Relaxed structures from a DFT study of the reaction (O)2HfCl2* + H2O → (O)2HfCl(OH)* + HCl (co-reactant's ligand exchange; following O-H* + HfCl4 → O-HfCl3* + HCl and then O-H* + O-HfCl3* → (O)2HfCl2* + HCl; the grafted Hf is bonded to two O and one OH of the surface) on amorphous SiO2 with 4.1 OH per nm²

They can include metastable forms and reference structures, such as a clean host or a free molecule. Learned potentials proposed many of the starting structures, and made any amorphous part.

A slab (ClH11HfO61Si29), relaxed in r2SCAN+rVV10 with the first 34 atoms held:
103
Lattice="12.0481 0 0 -0.1842 12.0409 0 0 0 27.5" pbc="T T F"
H 6.495 8.504 6
H 1.397 2.37 6.221
H 5.891 4.253 6.189
H 11.44 11.547 6.236
O 0.269 11.59 6.618
O 0.771 2.226 6.933
O 8.161 3.645 7.092
H 10.634 4.226 7.212
Si 6.606 3.958 7.436
Si 6.571 8.685 7.449
Si 0.771 0.764 7.654
O 7.192 10.182 7.744
H 2.94 4.14 7.884
Si 9.444 3.98 8.027
O 5.941 2.668 8.148
O 7.549 7.546 8.092
O 5.076 8.57 8.086
O 2.237 0.405 8.21
O 6.488 5.182 8.481
O 9.145 0.083 8.704
O 11.695 0.874 8.784
O 9.067 5.368 8.81
O 3.884 10.753 8.875
O 9.703 2.679 8.951
Si 7.654 6.183 8.968
Si 7.948 10.878 9
Si 3.326 0.06 9.346
Si 10.2 1.178 9.301
Si 4.285 9.267 9.312
O 8.806 9.659 9.647
O 2.968 8.441 9.835
O 6.863 11.426 10.101
O 5.329 9.28 10.562
O 2.308 11.819 10.685
Si 3.007 4.292 9.338
O 2.98 5.886 9.499
O 4.474 1.168 9.667
Si 5.373 2.521 9.681
O 4.385 3.752 9.985
O 1.809 3.573 10.168
O 7.301 6.417 10.527
Si 2.841 7.031 10.6
O 6.521 2.657 10.849
O 10.378 1.084 10.897
Si 9.216 9.462 11.201
O 1.413 6.798 11.347
O 10.741 9.901 11.424
O 11.739 3.261 11.597
O 4.127 7.052 11.602
Si 1.305 3.292 11.685
O 9.003 7.948 11.685
Si 7.139 11.499 11.71
O 9.079 3.181 11.789
Si 10.469 2.327 11.935
Si 7.646 7.099 11.941
Si 4.965 8.42 11.92
O 8.008 0.878 11.957
Si 7.642 2.439 12.017
Si 2.014 0.268 12.141
O 8.222 10.374 12.092
O 1.947 1.897 12.236
O 0.351 11.728 12.327
O 6.421 8.035 12.469
O 1.704 4.549 12.665
Si 11.509 10.457 12.726
Si 1.193 6.091 12.798
O 5.927 11.404 12.788
O 4.009 9.289 12.882
O 7.908 6.083 13.157
O 0.353 9.216 13.259
O 2.758 11.622 13.277
O 10.731 1.735 13.413
O 11.725 6.091 13.421
O 7.259 2.698 13.577
O 1.997 7.097 13.801
O 10.445 11.041 13.8
Si 3.385 10.3 13.981
Si 10.388 0.493 14.407
Si 1.221 8.421 14.378
Si 5.966 11.363 14.445
O 8.793 0.638 14.653
Si 8.169 6.613 14.687
O 9.667 7.306 14.659
Si 11.123 6.684 14.826
H 8.017 10.612 14.825
Si 7.613 1.753 14.878
O 2.313 9.482 14.9
O 7.108 10.313 14.945
O 4.563 10.778 14.959
O 6.317 0.799 15.081
H 7.066 8.578 15.079
O 7.081 7.622 15.27
O 0.131 7.78 15.416
O 8.233 5.335 15.632
O 11.3 0.524 15.722
O 10.927 5.43 15.922
O 8.063 2.622 16.144
H 11.321 1.3 16.302
H 11.719 4.98 16.253
Hf 9.12 4.118 16.82
Cl 11.222 3.033 17.526
O 8.442 4.612 18.521
H 7.685 5.054 18.904

A slab (ClH11HfO61Si29), relaxed in r2SCAN+rVV10 with the first 34 atoms held:
103
Lattice="12.0481 0 0 -0.1842 12.0409 0 0 0 27.5" pbc="T T F"
H 6.495 8.504 6
H 1.397 2.37 6.221
H 5.891 4.253 6.189
H 11.44 11.547 6.236
O 0.269 11.59 6.618
O 0.771 2.226 6.933
O 8.161 3.645 7.092
H 10.634 4.226 7.212
Si 6.606 3.958 7.436
Si 6.571 8.685 7.449
Si 0.771 0.764 7.654
O 7.192 10.182 7.744
H 2.94 4.14 7.884
Si 9.444 3.98 8.027
O 5.941 2.668 8.148
O 7.549 7.546 8.092
O 5.076 8.57 8.086
O 2.237 0.405 8.21
O 6.488 5.182 8.481
O 9.145 0.083 8.704
O 11.695 0.874 8.784
O 9.067 5.368 8.81
O 3.884 10.753 8.875
O 9.703 2.679 8.951
Si 7.654 6.183 8.968
Si 7.948 10.878 9
Si 3.326 0.06 9.346
Si 10.2 1.178 9.301
Si 4.285 9.267 9.312
O 8.806 9.659 9.647
O 2.968 8.441 9.835
O 6.863 11.426 10.101
O 5.329 9.28 10.562
O 2.308 11.819 10.685
Si 3.001 4.299 9.332
O 2.98 5.894 9.468
O 4.471 1.167 9.663
Si 5.361 2.523 9.673
O 4.376 3.754 9.983
O 1.797 3.59 10.161
O 7.336 6.418 10.541
Si 2.841 7.023 10.586
O 6.514 2.642 10.833
O 10.336 1.089 10.904
Si 9.214 9.475 11.207
O 1.413 6.797 11.322
O 10.707 9.996 11.455
O 11.731 3.256 11.576
O 4.144 7.021 11.568
Si 1.302 3.315 11.682
O 9.007 7.97 11.718
Si 7.111 11.481 11.698
O 9.04 3.173 11.791
Si 10.448 2.35 11.923
Si 4.96 8.397 11.906
Si 7.6 2.443 12.028
Si 7.663 7.088 11.973
Si 2.028 0.294 12.141
O 7.928 0.865 12.053
O 8.219 10.388 12.102
O 1.972 1.924 12.223
O 0.342 11.81 12.363
O 6.412 8.01 12.481
O 1.689 4.571 12.657
O 5.862 11.259 12.697
Si 1.178 6.121 12.79
O 3.944 9.247 12.829
Si 11.483 10.548 12.756
O 7.949 6.077 13.193
O 0.338 9.309 13.24
O 2.784 11.634 13.266
O 10.705 1.788 13.412
O 11.721 6.152 13.401
O 7.168 2.753 13.567
O 1.982 7.16 13.763
Si 3.37 10.271 13.943
O 10.427 11.146 13.869
Si 1.193 8.471 14.348
Si 5.952 11.228 14.344
Si 10.308 0.612 14.434
H 8.019 10.378 14.385
Si 8.245 6.543 14.744
O 8.751 0.841 14.778
O 9.728 7.21 14.754
O 7.172 10.269 14.834
O 6.194 0.693 14.88
Si 7.394 1.757 14.853
Si 11.229 6.645 14.907
O 2.28 9.53 14.885
O 4.59 10.624 14.925
H 7.095 8.48 15.127
O 7.136 7.534 15.337
O 0.113 7.904 15.396
O 8.286 5.252 15.696
O 11.205 0.841 15.781
O 11.452 5.528 16.026
H 11.121 4.615 16.087
H 11.556 0.074 16.239
O 7.383 2.56 16.237
H 10.737 2.386 16.61
O 10.288 3.229 16.791
Hf 8.502 3.906 17.025
Cl 7.9 4.449 19.225
